Relaxed structures: Pbcm CaNb2O4(100) on Fm-3m CaS(100)

1 cell of CaNb2O4(100) on 4 of CaS(100), with [001] along [001]; the film is strained by −2.5% and −4.3% in the plane and +1.7% along its normal. The learned potential PET-MAD placed the film on the substrate, for up to three pairs of terminations. DFT then relaxed up to 6 Å on each side of the interface, with the rest of the substrate held and the rest of the film rigid, and the same atoms of each slab alone.

The interface (48 Ca, 40 Nb, 80 O and 28 S atoms), relaxed in r2SCAN+rVV10:
196
Lattice="4.0193 4.0193 0 -8.0386 8.0386 0 0 0 60.48" pbc="T T F"
S -2.006 2.008 7.075
S -6.026 6.027 7.075
S -2.006 6.027 7.075
S -6.026 10.046 7.075
Ca -4.016 4.017 7.157
Ca 0.003 4.017 7.157
Ca -8.035 8.036 7.157
Ca -4.016 8.036 7.157
Ca -2.007 2.009 9.915
Ca -6.027 6.028 9.915
Ca -2.007 6.028 9.915
Ca -6.027 10.047 9.915
S 0 -0.001 9.95
S -4.019 4.019 9.95
S 0 4.019 9.95
S -4.019 8.038 9.95
Ca 0 0 12.773
S -2.01 2.01 12.773
S 2.01 2.01 12.773
Ca -4.019 4.019 12.773
Ca 0 4.019 12.773
S -6.029 6.029 12.773
S -2.01 6.029 12.773
Ca -4.019 8.039 12.773
S 0 0 15.615
Ca -2.01 2.01 15.615
Ca 2.01 2.01 15.615
S -4.019 4.019 15.615
S 0 4.019 15.615
Ca -6.029 6.029 15.615
Ca -2.01 6.029 15.615
S -4.019 8.039 15.615
Ca 0 0 18.457
S -2.01 2.01 18.457
S 2.01 2.01 18.457
Ca -4.019 4.019 18.457
Ca 0 4.019 18.457
S -6.029 6.029 18.457
S -2.01 6.029 18.457
Ca -4.019 8.039 18.457
S -0.029 8.06 21.24
S -0.001 4.012 21.261
S 3.989 4.042 21.324
Ca -2.01 6.02 21.298
Ca 1.978 6.053 21.306
S -4.022 8.034 21.323
Ca -6.026 10.039 21.312
Ca -2.046 10.077 21.306
Ca 0.086 3.915 24.002
Ca -0.154 8.174 23.957
Ca 3.978 4.047 24.127
Ca -4.029 8.035 24.133
S -1.969 5.971 24.202
S 1.898 6.124 24.226
S -6.009 10.015 24.206
S -2.087 10.113 24.198
Nb -2.089 4.069 26.29
Nb -0.077 6.081 26.29
O -0.131 4.122 27.078
O -1.98 5.971 27.148
O -0.029 8.04 27.078
O 1.813 6.197 27.167
Ca 1.006 2.981 28.616
Ca -1.189 9.194 28.602
Nb -1.113 5.103 28.77
Nb 0.934 7.075 28.774
O -1.143 3.183 29.64
O -3.06 4.981 29.632
O 0.805 5.132 29.64
O -0.993 7.048 29.632
O -5.192 7.194 29.612
O -7.054 9 29.613
O -3.21 9.178 29.611
O -5.015 11.039 29.614
Nb -5.153 9.138 30.396
Nb -3.073 11.077 30.396
Ca 2.885 5.121 30.561
Ca -3.073 7.06 30.558
Nb -2.105 4.083 31.365
Nb -0.096 6.092 31.365
O -4.249 8.233 32.073
O -6.027 10.011 32.08
O -2.206 10.21 32.082
O -3.983 11.986 32.072
O -0.219 4.206 32.232
O -2.024 6.011 32.22
O 1.832 6.173 32.221
O 0.026 7.98 32.231
Nb -6.127 8.101 32.942
Nb -4.117 10.111 32.942
Ca 0.942 3.042 33.727
Ca -1.138 9.146 33.73
Nb -1.143 5.131 33.906
Nb 0.949 7.054 33.904
O 0.955 0.964 34.666
O 3.027 3.03 34.662
O -5.169 7.204 34.668
O -3.219 9.154 34.668
O -1.15 3.183 34.773
O -3.064 4.984 34.77
O 0.799 5.134 34.774
O -0.993 7.051 34.771
Nb -5.163 9.149 35.534
Nb -3.07 11.073 35.535
Ca 2.881 5.124 35.71
Ca -3.078 7.061 35.71
Nb -2.106 4.083 36.496
Nb -0.097 6.093 36.498
O -4.241 8.226 37.212
O -6.044 10.029 37.21
O -2.187 10.197 37.214
O -3.991 11.998 37.207
O -0.221 4.207 37.361
O -2.024 6.009 37.358
O 1.832 6.176 37.361
O 0.028 7.981 37.36
Nb -6.127 8.101 38.076
Nb -4.117 10.111 38.075
Ca 0.942 3.042 38.861
Ca -1.138 9.146 38.863
Nb -1.143 5.131 39.039
Nb 0.949 7.054 39.038
O 0.955 0.964 39.799
O 3.027 3.03 39.796
O -5.169 7.204 39.802
O -3.219 9.154 39.801
O -1.15 3.183 39.906
O -3.064 4.984 39.903
O 0.799 5.134 39.907
O -0.993 7.051 39.905
Nb -5.163 9.149 40.667
Nb -3.07 11.073 40.668
Ca 2.881 5.124 40.844
Ca -3.078 7.061 40.844
Nb -2.106 4.083 41.63
Nb -0.097 6.093 41.631
O -4.241 8.226 42.346
O -6.044 10.029 42.344
O -2.187 10.197 42.347
O -3.991 11.998 42.341
O -0.221 4.207 42.495
O -2.024 6.009 42.491
O 1.832 6.176 42.495
O 0.028 7.981 42.493
Nb -6.127 8.101 43.209
Nb -4.117 10.111 43.208
Ca 0.942 3.042 43.994
Ca -1.138 9.146 43.997
Nb -1.143 5.131 44.172
Nb 0.949 7.054 44.171
O 0.955 0.964 44.932
O 3.027 3.03 44.929
O -5.169 7.204 44.935
O -3.219 9.154 44.935
O -1.15 3.183 45.039
O -3.064 4.984 45.037
O 0.799 5.134 45.041
O -0.993 7.051 45.038
Nb -5.163 9.149 45.801
Nb -3.07 11.073 45.801
Ca 2.881 5.124 45.977
Ca -3.078 7.061 45.977
Nb -2.106 4.083 46.763
Nb -0.097 6.093 46.764
O -4.238 8.227 47.49
O -6.041 10.031 47.474
O -2.187 10.195 47.475
O -3.991 11.999 47.488
O -0.216 4.206 47.611
O -2.019 6.005 47.625
O 1.828 6.181 47.627
O 0.026 7.983 47.611
Nb -6.125 8.103 48.343
Nb -4.115 10.112 48.343
Ca 0.945 3.047 49.131
Ca -1.135 9.146 49.134
Nb -1.14 5.129 49.275
Nb 0.948 7.059 49.275
O -1.168 3.176 50.081
O -3.042 4.991 50.083
O 0.81 5.155 50.082
O -1.004 7.032 50.083
O -5.168 7.214 50.098
O -7.077 8.997 50.095
O -3.221 9.16 50.098
O -5.005 11.068 50.095
Nb -5.149 9.142 50.935
Nb -3.075 11.088 50.936
Ca 2.804 5.204 51.105
Ca -2.994 6.981 51.111
O 2 1.998 52.686
O 3.991 4.026 52.684
O -4.176 8.172 52.681
O -2.182 10.199 52.687
Nb -6.122 8.109 53.379
Nb -4.111 10.119 53.379

The strained slab of Pbcm CaNb2O4(100) alone (20 Ca, 40 Nb and 80 O atoms), relaxed in r2SCAN+rVV10:
140
Lattice="4.0193 4.0193 0 -8.0386 8.0386 0 0 0 40.32" pbc="T T F"
Nb -2.143 4.097 6.633
Nb -0.134 6.106 6.633
O -0.212 4.175 7.394
O -2.056 6.019 7.362
O 1.789 6.194 7.363
O -0.056 8.038 7.394
Ca 0.96 3.002 8.917
Ca -1.228 9.21 8.917
Nb -1.174 5.137 9.076
Nb 0.907 7.076 9.076
O 0.945 0.983 9.924
O 2.979 3.017 9.924
O -1.182 3.204 9.941
O -3.105 4.99 9.941
O 0.759 5.145 9.941
O -1.027 7.068 9.941
O -5.233 7.209 9.924
O -3.248 9.194 9.924
Nb -5.194 9.155 10.705
Nb -3.114 11.095 10.705
Ca 2.847 5.135 10.866
Ca -3.115 7.078 10.867
Nb -2.144 4.097 11.67
Nb -0.134 6.107 11.669
O 1.974 1.987 12.389
O -4.286 8.247 12.381
O -2.243 10.224 12.389
O -4.021 12.002 12.38
O -0.258 4.222 12.536
O -2.061 6.024 12.525
O 1.793 6.189 12.524
O -0.01 7.992 12.536
Nb -6.163 8.116 13.249
Nb -4.154 10.125 13.249
Ca 0.905 3.056 14.034
Ca -1.175 9.16 14.037
Nb -1.18 5.145 14.213
Nb 0.912 7.068 14.211
O 0.918 0.978 14.973
O 2.99 3.045 14.969
O -5.206 7.218 14.975
O -3.256 9.168 14.975
O -1.187 3.197 15.08
O -3.1 4.998 15.077
O 0.762 5.149 15.081
O -1.03 7.065 15.078
Nb -5.2 9.163 15.841
Nb -3.107 11.087 15.842
Ca 2.844 5.138 16.017
Ca -3.115 7.075 16.017
Nb -2.142 4.097 16.803
Nb -0.134 6.107 16.805
O 1.958 2.005 17.517
O -4.277 8.24 17.519
O -2.224 10.211 17.521
O -4.028 12.013 17.515
O -0.258 4.222 17.668
O -2.061 6.023 17.665
O 1.796 6.19 17.669
O -0.009 7.995 17.667
Nb -6.163 8.116 18.383
Nb -4.154 10.125 18.382
Ca 0.905 3.056 19.168
Ca -1.175 9.16 19.17
Nb -1.18 5.145 19.346
Nb 0.912 7.068 19.345
O 0.918 0.978 20.106
O 2.99 3.045 20.103
O -5.206 7.218 20.109
O -3.256 9.168 20.108
O -1.187 3.197 20.213
O -3.1 4.998 20.21
O 0.762 5.149 20.215
O -1.03 7.065 20.212
Nb -5.2 9.163 20.974
Nb -3.107 11.087 20.975
Ca 2.844 5.138 21.151
Ca -3.115 7.075 21.151
Nb -2.142 4.097 21.937
Nb -0.134 6.107 21.938
O -4.028 12.013 22.648
O 1.958 2.005 22.651
O -4.277 8.24 22.653
O -2.224 10.211 22.654
O -0.258 4.222 22.802
O -2.061 6.023 22.798
O 1.796 6.19 22.802
O -0.009 7.995 22.8
Nb -6.163 8.116 23.516
Nb -4.154 10.125 23.515
Ca 0.905 3.056 24.301
Ca -1.175 9.16 24.304
Nb -1.18 5.145 24.479
Nb 0.912 7.068 24.478
O 0.918 0.978 25.239
O 2.99 3.045 25.236
O -5.206 7.218 25.242
O -3.256 9.168 25.242
O -1.187 3.197 25.347
O -3.1 4.998 25.344
O 0.762 5.149 25.348
O -1.03 7.065 25.345
Nb -5.2 9.163 26.108
Nb -3.107 11.087 26.108
Ca 2.844 5.138 26.284
Ca -3.115 7.075 26.284
Nb -2.142 4.097 27.07
Nb -0.134 6.107 27.072
O 1.961 2.006 27.782
O -4.275 8.241 27.797
O -2.224 10.209 27.782
O -4.027 12.013 27.795
O -0.252 4.22 27.918
O -2.055 6.019 27.932
O 1.791 6.195 27.934
O -0.011 7.997 27.918
Nb -6.162 8.117 28.65
Nb -4.152 10.126 28.65
Ca 0.908 3.062 29.438
Ca -1.172 9.16 29.441
Nb -1.177 5.143 29.582
Nb 0.911 7.074 29.582
O 0.925 0.972 30.402
O 2.997 3.043 30.402
O -1.204 3.191 30.389
O -3.079 5.005 30.39
O 0.773 5.169 30.389
O -1.041 7.046 30.39
O -5.205 7.228 30.405
O -3.258 9.174 30.405
Nb -5.186 9.156 31.242
Nb -3.112 11.102 31.243
Ca 2.767 5.218 31.412
Ca -3.031 6.995 31.418
O 1.963 2.013 32.993
O 3.954 4.04 32.991
O -4.213 8.187 32.988
O -2.219 10.213 32.994
Nb -6.158 8.123 33.686
Nb -4.148 10.133 33.686

The interface (48 Ca, 40 Nb, 80 O and 28 S atoms), relaxed in r2SCAN+rVV10:
196
Lattice="4.0193 4.0193 0 -8.0386 8.0386 0 0 0 60.48" pbc="T T F"
S -2.006 2.008 7.061
Ca -4.016 4.017 7.143
Ca 0.003 4.017 7.143
S -6.026 6.027 7.061
S -2.006 6.027 7.061
Ca -8.035 8.036 7.143
Ca -4.016 8.036 7.143
S -6.026 10.046 7.061
S 0 -0.001 9.936
Ca -2.007 2.009 9.901
S -4.019 4.019 9.936
S 0 4.019 9.936
Ca -6.027 6.028 9.901
Ca -2.007 6.028 9.901
S -4.019 8.038 9.936
Ca -6.027 10.047 9.901
Ca 0 0 12.759
S -2.01 2.01 12.759
S 2.01 2.01 12.759
Ca -4.019 4.019 12.759
Ca 0 4.019 12.759
S -6.029 6.029 12.759
S -2.01 6.029 12.759
Ca -4.019 8.039 12.759
S 0 0 15.601
Ca -2.01 2.01 15.601
Ca 2.01 2.01 15.601
S -4.019 4.019 15.601
S 0 4.019 15.601
Ca -6.029 6.029 15.601
Ca -2.01 6.029 15.601
S -4.019 8.039 15.601
Ca 0 0 18.443
S -2.01 2.01 18.443
S 2.01 2.01 18.443
Ca -4.019 4.019 18.443
Ca 0 4.019 18.443
S -6.029 6.029 18.443
S -2.01 6.029 18.443
Ca -4.019 8.039 18.443
S -0.01 4.029 21.216
S -8.037 8.037 21.221
Ca -2.018 2.019 21.27
Ca 2.009 2.011 21.274
S -4.029 4.034 21.306
Ca -6.026 6.031 21.314
Ca -2.017 6.041 21.314
S -4.015 8.039 21.307
Ca -0.035 4.034 23.92
Ca -4.022 12.037 23.929
S -2.038 2.048 24.072
Ca -4.016 4.031 24.105
Ca -4.024 8.057 24.105
S -6.011 10.038 24.086
S -6.026 6.041 24.256
S -2.013 6.049 24.258
Nb -0.997 1.167 26.46
Nb 1.11 3.08 26.464
O 0.949 1.138 27.227
O -0.845 3.118 27.221
O 3.061 3.233 27.223
O 1.079 5.029 27.225
Ca -0.998 5.186 28.169
Ca -6.931 7.102 28.173
Nb 0.051 2.126 28.924
Nb 2.066 4.132 28.924
O -0.027 0.196 29.746
O 0.134 4.054 29.744
O -4.078 4.242 29.669
O -5.867 6.031 29.704
O -2.069 6.253 29.702
O -3.859 8.042 29.669
O -1.826 1.992 29.777
O 1.931 2.255 29.778
Nb -3.968 6.142 30.442
Nb -1.958 8.152 30.442
Ca -3.01 3.175 31.256
Ca -4.925 9.11 31.256
Nb -0.912 1.079 31.45
Nb 1.016 3.17 31.449
O -3.026 5.255 32.188
O -4.91 7.03 32.188
O -1.071 7.209 32.188
O -2.846 9.094 32.188
O 1.003 1.23 32.303
O -0.899 3.018 32.303
O 2.955 3.183 32.304
O 1.167 5.085 32.304
Nb -4.931 5.095 33.059
Nb -3.005 7.19 33.058
Ca -0.92 5.103 33.234
Ca -7.019 7.184 33.234
Nb 0.053 2.124 34.021
Nb 2.061 4.135 34.022
O -4.048 4.219 34.738
O -5.853 6.02 34.731
O -2.082 6.267 34.736
O -3.886 8.07 34.734
O -0.029 0.198 34.886
O -1.833 2.003 34.884
O 1.937 2.249 34.886
O 0.134 4.05 34.882
Nb -3.969 6.143 35.6
Nb -1.959 8.152 35.599
Ca -2.999 3.168 36.388
Ca -4.939 9.121 36.385
Nb -0.912 1.076 36.562
Nb 1.015 3.172 36.563
O -3.011 5.245 37.326
O -4.926 7.043 37.323
O -1.061 7.195 37.325
O -2.853 9.11 37.32
O 1.008 1.224 37.43
O -0.905 3.025 37.428
O 2.957 3.176 37.432
O 1.165 5.093 37.429
Nb -4.931 5.095 38.192
Nb -3.005 7.19 38.191
Ca -0.92 5.103 38.368
Ca -7.019 7.184 38.368
Nb 0.053 2.124 39.154
Nb 2.061 4.135 39.155
O -4.048 4.219 39.871
O -5.853 6.02 39.865
O -2.082 6.267 39.87
O -3.886 8.07 39.868
O -0.029 0.198 40.019
O -1.833 2.003 40.017
O 1.937 2.249 40.019
O 0.134 4.05 40.015
Nb -3.969 6.143 40.733
Nb -1.959 8.152 40.733
Ca -2.999 3.168 41.521
Ca -4.939 9.121 41.518
Nb -0.912 1.076 41.695
Nb 1.015 3.172 41.696
O -3.011 5.245 42.459
O -4.926 7.043 42.456
O -1.061 7.195 42.459
O -2.853 9.11 42.453
O 1.008 1.224 42.564
O -0.905 3.025 42.561
O 2.957 3.176 42.565
O 1.165 5.093 42.562
Nb -4.931 5.095 43.326
Nb -3.005 7.19 43.325
Ca -0.92 5.103 43.501
Ca -7.019 7.184 43.501
Nb 0.053 2.124 44.287
Nb 2.061 4.135 44.289
O -4.048 4.219 45.004
O -5.853 6.02 44.998
O -2.082 6.267 45.003
O -3.886 8.07 45.001
O 0.134 4.05 45.148
O -0.029 0.198 45.152
O -1.833 2.003 45.151
O 1.937 2.249 45.152
Nb -3.969 6.143 45.867
Nb -1.959 8.152 45.866
Ca -2.999 3.168 46.654
Ca -4.939 9.121 46.652
Nb -0.912 1.076 46.829
Nb 1.015 3.172 46.83
O -3.011 5.248 47.586
O -4.92 7.044 47.585
O -1.057 7.201 47.586
O -2.855 9.108 47.583
O 0.996 1.227 47.697
O -0.892 3.024 47.697
O 2.962 3.191 47.697
O 1.162 5.079 47.697
Nb -4.931 5.1 48.444
Nb -3.001 7.189 48.444
Ca -0.917 5.106 48.643
Ca -7.017 7.185 48.642
Nb 0.049 2.123 49.412
Nb 2.059 4.132 49.413
O -1.861 2.023 50.141
O 1.96 2.218 50.136
O -4.047 4.225 50.142
O -5.843 6.019 50.139
O -2.083 6.277 50.14
O -3.876 8.074 50.139
O -0.071 0.228 50.206
O 0.166 4.011 50.209
Nb -3.963 6.15 50.973
Nb -1.951 8.158 50.972
Ca -2.902 3.096 51.687
Ca -5.011 9.215 51.682
O -3.025 5.177 52.735
O -4.893 7.134 52.733
O -0.967 7.228 52.735
O -2.928 9.1 52.731
Nb -4.991 5.176 53.444
Nb -2.929 7.137 53.441

The strained slab of Pbcm CaNb2O4(100) alone (20 Ca, 40 Nb and 80 O atoms), relaxed in r2SCAN+rVV10:
140
Lattice="4.0193 4.0193 0 -8.0386 8.0386 0 0 0 40.32" pbc="T T F"
Nb -0.978 1.154 6.667
Nb 1.08 3.115 6.667
O 0.977 1.168 7.412
O -0.876 3.102 7.412
O 3.029 3.218 7.412
O 1.094 5.07 7.412
Ca -0.98 5.18 8.41
Ca -6.952 7.133 8.41
Nb 0.049 2.134 9.128
Nb 2.06 4.142 9.128
O -4.088 4.245 9.889
O -5.876 6.034 9.914
O -2.078 6.255 9.914
O -3.867 8.043 9.889
O -0.035 0.208 9.96
O -1.828 2 9.989
O 1.926 2.266 9.989
O 0.135 4.058 9.96
Nb -3.976 6.146 10.659
Nb -1.966 8.155 10.659
Ca -3.016 3.18 11.473
Ca -4.932 9.116 11.473
Nb -0.918 1.087 11.664
Nb 1.013 3.176 11.664
O -3.033 5.26 12.404
O -4.917 7.034 12.404
O -1.078 7.215 12.404
O -2.852 9.099 12.404
O 0.997 1.236 12.518
O -0.903 3.024 12.517
O 2.95 3.19 12.518
O 1.162 5.09 12.518
Nb -4.938 5.1 13.275
Nb -3.011 7.195 13.274
Ca -0.927 5.108 13.451
Ca -7.025 7.189 13.451
Nb 0.046 2.129 14.237
Nb 2.055 4.14 14.238
O -5.859 6.026 14.948
O -4.054 4.224 14.954
O -2.089 6.273 14.953
O -3.892 8.075 14.951
O -0.035 0.203 15.102
O -1.84 2.008 15.101
O 1.931 2.254 15.102
O 0.128 4.055 15.098
Nb -3.975 6.148 15.816
Nb -1.965 8.157 15.816
Ca -3.005 3.173 16.604
Ca -4.945 9.127 16.602
Nb -0.918 1.081 16.778
Nb 1.009 3.177 16.78
O -3.017 5.25 17.542
O -4.932 7.049 17.54
O -1.067 7.2 17.542
O -2.86 9.115 17.537
O 1.002 1.229 17.647
O -0.912 3.03 17.644
O 2.951 3.181 17.648
O 1.159 5.098 17.645
Nb -4.938 5.1 18.409
Nb -3.011 7.195 18.408
Ca -0.927 5.108 18.584
Ca -7.025 7.189 18.584
Nb 0.046 2.129 19.371
Nb 2.055 4.14 19.372
O -4.054 4.224 20.088
O -5.859 6.026 20.082
O -2.089 6.273 20.086
O -3.892 8.075 20.084
O -0.035 0.203 20.236
O -1.84 2.008 20.234
O 1.931 2.254 20.235
O 0.128 4.055 20.232
Nb -1.965 8.157 20.949
Nb -3.975 6.148 20.95
Ca -3.005 3.173 21.738
Ca -4.945 9.127 21.735
Nb -0.918 1.081 21.912
Nb 1.009 3.177 21.913
O -3.017 5.25 22.676
O -4.932 7.049 22.673
O -1.067 7.2 22.675
O -2.86 9.115 22.67
O 1.002 1.229 22.78
O -0.912 3.03 22.778
O 2.951 3.181 22.782
O 1.159 5.098 22.779
Nb -4.938 5.1 23.542
Nb -3.011 7.195 23.541
Ca -0.927 5.108 23.718
Ca -7.025 7.189 23.718
Nb 0.046 2.129 24.504
Nb 2.055 4.14 24.505
O -4.054 4.224 25.221
O -5.859 6.026 25.215
O -2.089 6.273 25.22
O -3.892 8.075 25.218
O -0.035 0.203 25.369
O -1.84 2.008 25.367
O 1.931 2.254 25.369
O 0.128 4.055 25.365
Nb -3.975 6.148 26.083
Nb -1.965 8.157 26.083
Ca -3.005 3.173 26.871
Ca -4.945 9.127 26.868
Nb -0.918 1.081 27.045
Nb 1.009 3.177 27.047
O -3.018 5.253 27.803
O -4.926 7.049 27.802
O -1.063 7.207 27.803
O -2.861 9.113 27.8
O 0.99 1.232 27.914
O -0.898 3.029 27.914
O 2.956 3.196 27.914
O 1.156 5.084 27.914
Nb -4.937 5.106 28.661
Nb -3.007 7.195 28.66
Ca -0.924 5.112 28.859
Ca -7.023 7.191 28.858
Nb 0.043 2.128 29.628
Nb 2.052 4.138 29.629
O -0.078 0.233 30.423
O -1.867 2.029 30.358
O 1.954 2.223 30.352
O 0.16 4.017 30.426
O -4.053 4.23 30.358
O -5.849 6.024 30.355
O -2.089 6.282 30.357
O -3.882 8.079 30.356
Nb -3.969 6.155 31.189
Nb -1.957 8.163 31.189
Ca -2.908 3.101 31.903
Ca -5.018 9.22 31.899
O -4.899 7.139 32.949
O -2.934 9.105 32.947
O -3.031 5.182 32.952
O -0.973 7.233 32.952
Nb -4.997 5.181 33.66
Nb -2.935 7.142 33.658
